Relaxed surfaces of IrRh3S6 (P-1)

Miller indices refer to the conventional cell with roughly a = 8.5 Å, b = 6.0 Å, c = 6.1 Å, alpha = 90.0°, beta = 90.0°, gamma = 90.0°. A slab's termination, or an adsorbate's site, needn't be the most stable one. Unless it was free, the lattice is the bulk crystal's, which may come from another functional.

A (100) slab (4 Ir, 12 Rh and 24 S atoms), relaxed in r2SCAN+rVV10 with the first 20 atoms held:
40
Lattice="5.9962 0 0 -0.0045 6.1448 0 0 0 29.6437" pbc="T T F"
S 5.334 2.465 11.419
S 0.645 5.55 11.412
Rh 4.5 0.251 11.797
Rh 1.481 3.326 11.798
S 2.702 1.592 12.702
S 3.275 4.662 12.699
Rh 4.496 2.929 13.603
Rh 1.476 6.003 13.604
S 5.332 0.705 13.989
S 0.642 3.79 13.982
S 2.341 0.735 15.664
S 3.649 3.801 15.655
Rh 1.493 2.958 16.03
Ir 4.48 6.014 16.028
S 5.703 1.601 16.944
S 0.268 4.69 16.942
Ir 1.491 0.277 17.858
Rh 4.478 3.333 17.855
S 2.322 2.489 18.231
S 3.631 5.556 18.222
S 2.354 0.679 7.179
S 3.66 3.742 7.16
Rh 1.599 2.822 7.677
Ir 4.401 5.872 7.689
S 5.68 1.517 8.423
S 0.317 4.615 8.428
Ir 1.504 0.239 9.411
Rh 4.489 3.284 9.397
S 2.349 2.431 9.776
S 3.621 5.507 9.778
S 5.35 2.483 19.866
S 0.618 5.567 19.856
Rh 4.493 0.283 20.252
Rh 1.479 3.357 20.255
S 2.659 1.586 21.231
S 3.309 4.657 21.23
Rh 4.587 2.854 21.952
Rh 1.379 5.928 21.951
S 5.331 0.722 22.466
S 0.637 3.796 22.468

A (1-11) slab (6 Ir, 18 Rh and 36 S atoms), relaxed in r2SCAN+rVV10:
60
Lattice="8.5825 0 0 4.2087 9.496 0 0 0 26.3535" pbc="T T F"
S 10.438 7.056 7.432
S 5.029 8.988 8.138
S 2.994 4.109 8.231
Rh 9.512 5.16 8.295
Rh 5.075 5.154 8.361
S 8.555 3.02 8.734
S 7.24 5.985 8.682
S 3.317 1.119 8.759
Ir 11.56 8.186 9.021
Rh 7.248 8.318 9.028
Rh 5.396 1.246 9.823
Ir 1.129 1.258 9.75
S 5.465 3.571 9.93
S 4.146 6.482 9.91
S 9.371 8.396 9.998
S 7.632 0.583 10.428
S 9.75 5.277 10.538
Rh 7.59 4.328 10.554
Rh 3.252 4.374 10.631
S 6.264 8.929 11.004
S 2.05 2.514 11.494
Rh 5.12 7.074 11.92
Rh 9.379 7.071 11.944
S 7.185 6.096 12.016
S 5.092 1.356 12.06
S 7.552 3.076 12.575
S 11.502 7.842 12.608
Ir 2.995 0.683 12.732
Rh 7.293 0.703 12.741
S 4.197 4.984 12.678
Ir 5.377 3.173 13.621
Rh 9.662 3.153 13.612
S 9.662 5.51 13.745
S 8.384 8.367 13.676
S 0.821 0.779 13.778
S 3.281 2.499 14.293
S 5.396 7.255 14.337
Rh 3.202 6.281 14.409
Rh 7.461 6.277 14.433
S 6.323 1.341 14.859
S 6.317 4.422 15.35
Rh 9.329 8.978 15.722
S 11.413 8.074 15.815
Rh 4.991 9.023 15.8
S 9.323 3.273 15.926
S 2.908 0.285 16.423
S 3.21 4.956 16.355
S 8.435 6.87 16.443
Rh 2.977 2.61 16.531
Ir 7.243 2.597 16.603
Rh 5.333 5.033 17.325
Ir 9.604 5.165 17.332
S 8.4 0.836 17.619
S 5.056 2.737 17.595
S 5.341 7.366 17.671
Rh 7.506 8.197 17.993
Rh 11.652 8.192 18.059
S 9.587 9.242 18.123
S 7.552 4.364 18.215
S 10.726 6.295 18.922

A (001) slab (4 Ir, 12 Rh and 24 S atoms), relaxed in r2SCAN+rVV10 with the first 16 atoms held:
40
Lattice="5.9962 0 0 0.0051 8.4849 0 0 0 25.756" pbc="T T F"
Ir 4.491 0.89 10.704
Rh 1.486 3.313 10.704
Rh 4.506 5.119 11.104
Ir 1.502 7.542 11.104
S 5.337 2.925 11.548
S 2.346 1.25 11.571
S 2.707 4.207 12.441
S 5.714 8.451 12.432
S 5.34 5.487 13.319
S 2.333 7.16 13.315
Rh 1.499 0.874 13.793
Rh 4.502 3.301 13.774
Rh 1.486 5.104 14.179
Rh 4.489 7.532 14.16
S 3.655 1.246 14.638
S 0.648 2.918 14.633
S 5.311 5.527 7.264
S 2.307 7.168 7.27
Rh 1.512 0.889 7.84
Rh 4.509 3.332 7.827
Rh 1.442 5.204 8.145
Rh 4.438 7.492 8.117
S 0.678 2.933 8.45
S 3.682 1.288 8.474
S 3.248 4.271 9.35
S 0.252 8.424 9.359
S 0.67 5.496 10.304
S 3.659 7.194 10.278
S 3.259 4.147 15.583
S 0.275 8.483 15.562
S 0.515 5.409 16.281
S 3.534 7.214 16.251
Rh 1.33 3.31 16.837
Ir 4.406 0.805 16.881
Rh 4.36 5.337 17.179
Ir 1.415 7.333 17.193
S 5.248 2.875 17.738
S 2.282 1.098 17.812
S 2.372 5.34 18.41
S 5.392 7.602 18.379

A (010) slab (4 Ir, 12 Rh and 24 S atoms), relaxed in r2SCAN+rVV10:
40
Lattice="6.1448 0 0 0.0365 8.4848 0 0 0 25.7695" pbc="T T F"
S 4.596 0.011 7.202
S 5.474 2.956 7.519
S 3.785 5.513 7.519
Ir 0.075 0.923 8.431
Rh 3.019 7.536 8.44
Rh 3.345 3.366 8.504
Rh 5.897 5.105 8.511
S 2.376 1.265 9.155
S 0.693 7.207 9.19
S 1.552 4.24 9.627
S 4.619 4.232 10.158
S 5.509 1.267 10.538
S 3.739 7.207 10.554
Rh 3.226 0.909 11.355
Rh 0.195 3.331 11.386
Rh 2.904 5.147 11.383
Ir 5.985 7.572 11.369
S 2.414 2.953 12.22
S 0.669 5.532 12.218
S 1.56 8.476 12.604
S 4.612 0.002 13.166
S 3.758 5.525 13.55
S 5.504 2.945 13.551
Ir 0.187 0.906 14.4
Rh 3.269 3.331 14.386
Rh 5.977 5.147 14.384
Rh 2.947 7.568 14.415
S 2.433 1.271 15.215
S 0.664 7.21 15.232
S 1.554 4.246 15.612
S 4.621 4.237 16.143
S 5.479 1.27 16.58
S 3.797 7.212 16.615
Rh 3.154 0.942 17.33
Rh 0.276 3.373 17.258
Rh 2.827 5.112 17.266
Ir 6.098 7.555 17.338
S 2.388 2.965 18.251
S 0.699 5.521 18.251
S 1.576 8.467 18.567
